Relaxed structures from a DFT study of an O vacancy near the interface of monoclinic HfO2(001) on amorphous SiO2

They can include metastable forms and reference structures, such as a clean host or a free molecule. Learned potentials proposed many of the starting structures, and made any amorphous part.

A periodic cell (Hf100O355Si78, charge -2), relaxed in HSE06:
533
Lattice="11.5873 11.5557 0 -11.3424 11.5557 0 0 0 26.6217" pbc="T T T"
O -0.976 1.847 0.101
O 0.504 4.064 0.072
O 1.024 6.673 0.082
O 2.904 8.564 0.132
O 7.916 8.795 0.112
O -3.559 8.86 0.106
O -8.038 11.309 0.093
O 3.433 11.291 0.086
O -0.854 13.369 0.11
O 0.633 15.626 0.069
O 2.97 20.187 0.1
O -5.337 15.598 0.198
O 1.275 18.285 0.212
O 6.28 15.702 0.315
O -1.85 5.305 0.535
O 0.616 9.263 0.517
O 2.9 13.835 0.521
O -8.593 13.856 0.496
O 0.685 20.866 0.531
O -3.888 11.82 0.605
O 7.578 11.797 0.623
O -1.723 16.89 0.557
Hf 5.692 11.327 0.685
Hf -5.78 11.421 0.662
O -6.054 7.027 0.786
Hf 3.925 6.893 1
Hf -1.468 9.037 0.956
Hf 3.622 18.329 0.975
Hf -1.397 20.567 0.999
Hf -3.811 16.289 1.109
Hf 0.768 2.242 1.235
Hf 0.9 13.782 1.225
Hf -3.709 4.491 1.257
Hf 9.236 12.346 1.4
Hf -2.283 12.461 1.446
Hf 4.855 14.729 1.397
Hf -6.677 14.756 1.394
Hf 0.145 5.609 1.576
Hf 6.784 7.747 1.608
Hf -9.076 10.102 1.555
Hf 2.396 10.069 1.552
Hf 0.224 17.146 1.606
Hf -4.663 8.002 1.669
O 3.673 4.984 1.833
O 5.824 9.706 1.845
O -10.156 11.877 1.791
O 1.307 11.862 1.775
O 8.424 14.241 1.82
O -3.093 14.302 1.841
O 3.741 16.438 1.76
O -5.632 9.74 1.881
O -0.852 7.367 1.996
O -0.711 18.925 2.021
O -1.364 10.735 2.39
O 10.13 10.708 2.398
O -5.906 13.011 2.354
O 5.593 13.001 2.382
O 0.898 3.78 2.549
O -3.741 6.179 2.462
O 1.045 15.328 2.543
O 3.259 8.344 2.587
O -8.184 8.37 2.572
O -0.654 1.756 2.747
O -2.86 8.684 2.711
O 8.631 8.691 2.743
O -0.522 13.323 2.746
O -3.458 17.663 2.672
O -7.63 10.968 2.795
O 3.836 10.957 2.783
O -5.13 15.61 2.773
O 6.425 15.577 2.834
O 1.834 17.839 2.799
O 1.583 6.264 2.89
O -1.172 5.12 3.223
O -7.87 14.398 3.219
O 3.67 14.403 3.239
O 1.227 9.737 3.268
O -3.233 12.142 3.301
O 8.259 12.113 3.284
O -0.916 16.717 3.312
O 1.365 21.3 3.282
O 5.832 7.505 3.412
O -5.577 7.597 3.501
Hf 0.326 11.555 3.636
Hf -4.184 13.927 3.623
Hf 2.634 4.653 3.677
Hf -1.975 6.978 3.692
Hf 4.873 9.326 3.669
Hf -6.637 9.362 3.74
Hf -11.134 11.564 3.655
Hf 7.265 13.841 3.684
Hf 2.746 16.168 3.683
Hf -1.868 18.55 3.731
Hf -7.37 12.625 4.019
Hf 4.094 12.59 4.026
Hf -0.608 3.376 4.147
Hf 1.766 7.932 4.13
Hf -2.805 10.32 4.075
Hf 8.666 10.292 4.081
Hf 1.888 19.495 4.133
Hf -5.152 5.699 4.168
Hf -0.479 14.925 4.162
Hf -5.006 17.226 4.178
O -4.815 10.05 4.449
O -9.412 12.341 4.427
O 2.052 12.349 4.408
O -2.614 3.043 4.513
O 4.324 5.37 4.525
O 6.663 9.995 4.465
O -2.478 14.624 4.522
O 4.441 16.956 4.479
O -0.256 7.573 4.57
O -0.092 19.133 4.591
O -0.929 10.556 5.04
O -5.487 12.897 5.027
O 5.986 12.869 5.043
O 1.294 3.652 5.112
O -3.257 5.939 5.117
O 10.543 10.559 5.051
O 1.436 15.196 5.109
O -7.82 8.257 5.163
O 3.648 8.251 5.156
O -3.104 17.495 5.213
O -0.319 1.476 5.34
O 4.387 10.715 5.329
O -0.19 13.02 5.34
O 2.068 6.094 5.435
O -2.525 8.395 5.371
O -7.089 10.73 5.351
O 6.72 15.339 5.39
O -4.731 15.351 5.369
O 2.188 17.636 5.416
O -2.381 19.951 5.398
O 1.359 8.982 5.92
O -3.182 11.301 5.925
O 8.276 11.308 5.925
O -7.751 13.623 5.899
O 3.72 13.593 5.907
O 1.497 20.545 5.931
O -0.973 4.401 5.958
O 5.961 6.636 6.041
O -0.831 15.917 6
O -5.511 6.599 6.053
Hf 1.592 1.752 6.27
Hf -2.985 4.064 6.333
Hf -0.618 8.629 6.328
Hf -5.18 10.985 6.273
Hf 6.282 10.956 6.276
Hf 1.717 13.295 6.271
Hf -2.852 15.626 6.349
Hf -0.478 20.182 6.341
Hf 3.941 6.367 6.364
Hf 4.051 17.922 6.366
Hf -8.352 9.669 6.74
Hf 3.117 9.655 6.717
Hf -1.44 11.98 6.7
Hf 10.021 11.978 6.697
Hf -6.022 14.315 6.695
Hf 5.439 14.306 6.708
Hf 0.777 5.072 6.776
Hf -3.767 7.36 6.777
Hf 0.902 16.626 6.788
Hf -3.634 18.903 6.803
O 2.139 11.446 7.037
O -4.754 9.136 7.098
O 6.728 9.134 7.121
O -9.321 11.46 7.053
O -2.371 13.79 7.138
O 9.092 13.799 7.134
O 4.483 16.091 7.137
O 4.386 4.546 7.16
O -0.153 6.864 7.236
O -0.023 18.414 7.25
O -0.589 10.287 7.643
O -0.462 21.847 7.648
O 1.653 3.367 7.719
O -5.131 12.62 7.655
O 6.331 12.609 7.66
O 1.778 14.915 7.718
O -2.897 5.666 7.769
O -7.463 7.969 7.768
O 4.004 7.971 7.771
O -2.76 17.212 7.819
O -6.674 10.533 7.933
O 4.785 10.525 7.924
O 0.104 1.301 7.95
O 2.453 5.922 8.047
O -2.113 8.201 8.033
O 0.231 12.849 7.95
O -4.317 15.19 7.99
O 7.144 15.188 7.992
O 2.578 17.482 8.043
O -1.977 19.752 8.051
O 2.011 9.303 8.5
O -2.517 11.641 8.521
O 8.948 11.642 8.52
O -7.064 13.988 8.53
O 4.408 13.992 8.542
O 2.136 20.867 8.514
O -0.313 4.712 8.618
O -0.171 16.272 8.642
O -4.801 7.043 8.68
O 6.658 7.033 8.689
Hf -5.793 8.816 8.927
Hf 5.67 8.812 8.929
Hf -10.375 11.123 8.866
Hf 1.095 11.111 8.859
Hf -3.429 13.433 8.89
Hf 8.033 13.432 8.89
Hf 3.329 4.212 8.963
Hf 3.447 15.765 8.963
Hf -1.23 6.517 9.054
Hf -1.104 18.071 9.073
Hf -2.084 9.84 9.347
Hf -6.637 12.162 9.275
Hf 4.832 12.154 9.273
Hf 0.163 2.901 9.364
Hf -4.362 5.212 9.42
Hf 2.492 7.56 9.437
Hf 9.381 9.841 9.351
Hf 0.287 14.449 9.368
Hf -4.235 16.764 9.438
Hf 2.617 19.119 9.445
O -4.069 9.538 9.73
O 7.398 9.531 9.739
O -8.631 11.814 9.673
O 2.834 11.814 9.663
O -1.826 2.441 9.87
O 0.528 7.11 9.919
O -1.701 14 9.872
O -6.243 16.446 9.871
O 5.221 16.457 9.857
O 0.659 18.669 9.93
O -0.208 10.133 10.199
O -0.086 21.693 10.203
O 2.021 3.181 10.309
O -4.755 12.401 10.252
O 6.713 12.397 10.252
O 2.147 14.735 10.307
O -2.506 5.381 10.395
O -7.04 7.741 10.391
O 4.422 7.739 10.393
O -2.38 16.944 10.43
O 0.469 0.996 10.547
O -6.322 10.231 10.512
O 5.142 10.23 10.508
O 0.593 12.546 10.547
O -4 14.85 10.531
O 7.458 14.85 10.526
O 2.833 5.6 10.636
O 2.957 17.155 10.634
O -1.771 7.91 10.736
O -1.642 19.468 10.745
O 2.108 8.839 11.104
O -2.493 10.954 11.137
O 8.972 10.954 11.14
O -7.021 13.185 11.067
O 4.445 13.175 11.065
O 2.235 20.398 11.111
O -0.212 3.878 11.252
O -0.084 15.421 11.263
O -4.748 6.127 11.52
Hf -9.017 12.767 11.518
Hf 2.45 12.765 11.514
O -4.629 17.683 11.526
Hf -2.248 3.632 11.572
Hf 4.71 5.928 11.617
Hf 7.067 10.45 11.599
Hf -4.399 10.456 11.595
Hf -2.118 15.184 11.585
Hf 4.836 17.486 11.613
Hf 0.117 8.252 11.702
Hf 0.244 19.809 11.71
Hf -0.706 11.531 11.823
Hf 10.758 11.534 11.823
Hf -5.209 13.758 11.786
Hf 6.256 13.754 11.782
Hf -7.612 9.47 11.892
Hf 3.849 9.466 11.886
Hf 1.557 4.591 12.021
Hf 1.683 16.145 12.022
O 3.023 11.142 12.347
Hf -3.049 7.032 12.376
O -3.933 8.762 12.38
O 7.539 8.757 12.385
O -8.435 11.148 12.353
Hf -2.921 18.581 12.377
O -6.328 15.412 12.493
O 5.136 15.41 12.484
O 1.461 6.876 12.57
O 1.59 18.43 12.571
O -0.445 9.838 12.711
O -0.319 21.399 12.713
O 2.543 2.891 12.847
O -1.706 13.197 12.801
O 9.76 13.202 12.798
O 2.666 14.444 12.843
O -4.142 12.227 12.877
O 7.325 12.227 12.877
O -7.459 7.717 13.001
O 4.001 7.719 13.002
O -3.726 14.626 13.04
O 7.738 14.627 13.034
O -2.114 4.942 13.083
O -6.005 10.503 13.087
O 5.458 10.503 13.082
O -1.981 16.487 13.101
O -0.979 7.069 13.182
O -10.654 12.205 13.154
O 0.806 12.204 13.158
O -0.85 18.621 13.182
O 3.29 5.394 13.267
O 3.418 16.947 13.265
Si -7.343 14.661 13.537
Si 4.122 14.661 13.531
Si 2.716 6.883 13.582
O -6.563 13.154 13.603
O 4.903 13.154 13.597
Si -3.096 13.257 13.639
Si 8.37 13.26 13.636
Si 2.844 18.436 13.582
O 0.478 4.78 13.651
O 0.612 16.335 13.656
Si -0.877 5.576 13.931
Si -0.743 17.132 13.937
Si -6.312 11.606 14.228
Si 5.153 11.607 14.223
O 1.598 9.814 14.271
O 1.725 21.366 14.267
O -3.392 6.923 14.366
O -3.262 18.475 14.367
Si -10.648 11.266 14.457
Si 0.816 11.27 14.464
O 4.017 15.068 15.047
O 2.304 7.397 15.064
O -0.682 11.003 15.076
O 10.782 11.003 15.064
O -7.543 11.053 15.075
O 3.921 11.053 15.068
O -7.442 15.075 15.052
O 2.429 18.95 15.064
O -3.15 13.232 15.265
O 8.314 13.238 15.261
O -5.211 11.798 15.384
O 6.252 11.805 15.381
O -1.061 5.357 15.532
Si 1.617 8.789 15.535
O -0.914 16.929 15.54
Si 1.738 20.341 15.533
O -2.498 9.091 15.579
O 8.966 9.091 15.585
O -9.841 11.944 15.713
O 1.628 11.949 15.716
Si -3.236 7.643 15.777
Si -3.113 19.196 15.777
O 0.075 8.631 15.966
Si -1.108 9.753 16.024
O 0.195 20.188 15.961
Si -0.985 21.313 16.017
Si -4.454 12.932 16.229
Si 7.008 12.941 16.223
Si -8.573 11.114 16.295
Si 2.897 11.118 16.294
O -4.69 7.838 16.434
O 6.773 7.837 16.428
O -5.349 14.282 16.444
O 6.118 14.294 16.436
Si -6.74 15.128 16.488
Si 4.722 15.135 16.481
O -9.007 9.585 16.675
O 2.461 9.589 16.675
O 4.776 5.145 16.792
O 4.882 16.711 16.775
O -2.434 6.864 16.983
O -2.316 18.416 16.985
Si -1.209 5.82 17.068
Si -1.082 17.384 17.075
O -1.22 10.289 17.527
O 10.254 10.315 17.514
O -7.824 14.51 17.501
O 3.648 14.517 17.504
O 0.155 6.534 17.56
O -7.948 11.866 17.567
O 3.531 11.871 17.56
O 0.269 18.113 17.587
O -6.89 7.702 17.663
O 4.572 7.699 17.655
O -4.128 12.32 17.689
O 7.328 12.328 17.684
Si -5.378 8.304 17.799
Si 6.082 8.306 17.79
Si 4.198 6.141 17.935
O -5.134 9.888 17.886
O 6.321 9.893 17.87
Si 4.317 17.7 17.931
O 2.619 5.98 18.126
O 2.738 17.553 18.135
O -1.446 4.661 18.22
O -1.314 16.21 18.212
Si -8.276 13.238 18.367
Si 3.201 13.24 18.366
O 1.495 1.709 18.699
Si -4.423 11.079 18.717
Si 7.035 11.08 18.704
O 1.629 13.259 18.696
Si 1.198 6.36 18.77
Si 1.319 17.919 18.789
Si -1.391 10.574 19.09
Si 10.069 10.585 19.078
O -4.821 7.683 19.202
O 6.642 7.694 19.195
O 4.964 5.665 19.27
O 5.094 17.203 19.253
O -2.989 10.691 19.381
O 8.471 10.69 19.362
O -0.591 11.923 19.445
O 10.859 11.936 19.454
O 1.33 7.723 19.604
O 1.444 19.266 19.649
Si -0.76 4.377 19.696
O 0.643 5.188 19.733
O -7.37 13.279 19.683
O 4.107 13.283 19.683
Si -0.631 15.918 19.686
O 0.772 16.727 19.732
Si 0.387 1.467 19.859
O -5.507 11.396 19.865
O 5.957 11.391 19.86
Si 0.519 13.013 19.852
O -0.593 20.944 19.933
O -0.439 2.835 20.007
O -0.706 9.386 19.957
O -0.313 14.376 19.994
Si -5.34 6.421 20.067
Si 6.132 6.434 20.068
O -4.1 5.444 20.335
O -3.971 17.007 20.317
O 1.835 10.122 20.446
Si 0.749 8.911 20.505
O -9.644 10.121 20.458
Si 0.849 20.473 20.514
Si -6.521 12.346 20.681
Si 4.953 12.346 20.68
O -1.689 4.859 20.93
O -1.566 16.39 20.917
O -10.151 12.55 21.203
O 1.322 12.547 21.198
O -6.035 6.813 21.483
O 5.459 6.827 21.494
O -7.657 11.54 21.543
O 3.816 11.544 21.543
O -5.516 13.287 21.502
O 5.967 13.279 21.501
Si -3.151 5.012 21.569
Si -9.259 11.231 21.59
Si 2.214 11.229 21.585
Si -3.027 16.562 21.551
O 5.338 15.747 21.996
O -6.16 15.759 21.981
O 0.617 8.449 22.051
O -3.627 15.157 22.149
O 0.671 20.041 22.065
O 7.863 15.149 22.162
Si -5.131 14.57 22.381
Si 6.362 14.554 22.387
Si 5.027 5.705 22.583
Si 5.133 17.249 22.579
O -3.189 6.194 22.694
O -3.03 17.748 22.671
O -9.729 10.599 23.022
O 1.743 10.595 23.014
O 3.642 17.369 23.12
O 3.56 5.889 23.165
Si 0.785 9.311 23.414
Si 0.87 20.896 23.425
O -5.304 17.344 23.836
O -5.48 5.839 23.853
O -0.673 9.788 23.887
O -5.327 14.03 23.898
O 6.169 14.008 23.903
O -0.555 21.412 23.945
Si -4.087 6.609 24.002
Si -3.925 18.135 23.986
O 7.133 8.135 24.25
O -4.368 8.17 24.252
O -1.19 12.226 24.312
O 10.232 12.281 24.35
O -0.122 2.984 24.416
O -0.134 14.526 24.434
O 1.824 16.184 24.373
O 1.709 4.856 24.467
O -3.168 10.388 24.464
O 8.289 10.375 24.498
Si 3.255 5.243 24.637
O 1.383 8.424 24.614
O -7.86 12.978 24.568
O 3.647 12.971 24.597
Si 3.324 16.707 24.578
O 1.439 19.967 24.61
O -0.82 5.451 24.757
Si -1.635 10.727 24.769
Si 9.8 10.778 24.815
O -0.617 17.056 24.779
Si -6.581 13.978 24.899
Si 4.923 13.967 24.916
O -7.27 15.424 24.886
O 4.266 15.431 24.919
Si 0.339 4.389 25.098
Si 0.442 15.892 25.085
Si -0.358 1.62 25.211
Si -0.259 13.143 25.216
O -3.349 6.016 25.312
Si -4.193 9.425 25.285
Si 7.277 9.38 25.306
O -3.17 17.513 25.279
O -5.521 10.223 25.683
O 5.948 10.191 25.672
O -10.229 12.58 25.68
O 1.25 12.626 25.676
O 3.547 17.745 25.73
Si -1.804 6.21 25.785
O 3.662 6.242 25.788
Si -1.647 17.768 25.797
O -1.401 7.732 25.988
Si -8.593 12.635 25.978
Si 2.885 12.63 25.992
O -1.207 19.283 26.002
Si 1.413 8.15 26.212
Si 1.465 19.772 26.213
O -6.204 13.317 26.346
O -1.453 10.712 26.369
O 9.963 10.762 26.428
O 5.322 13.377 26.381
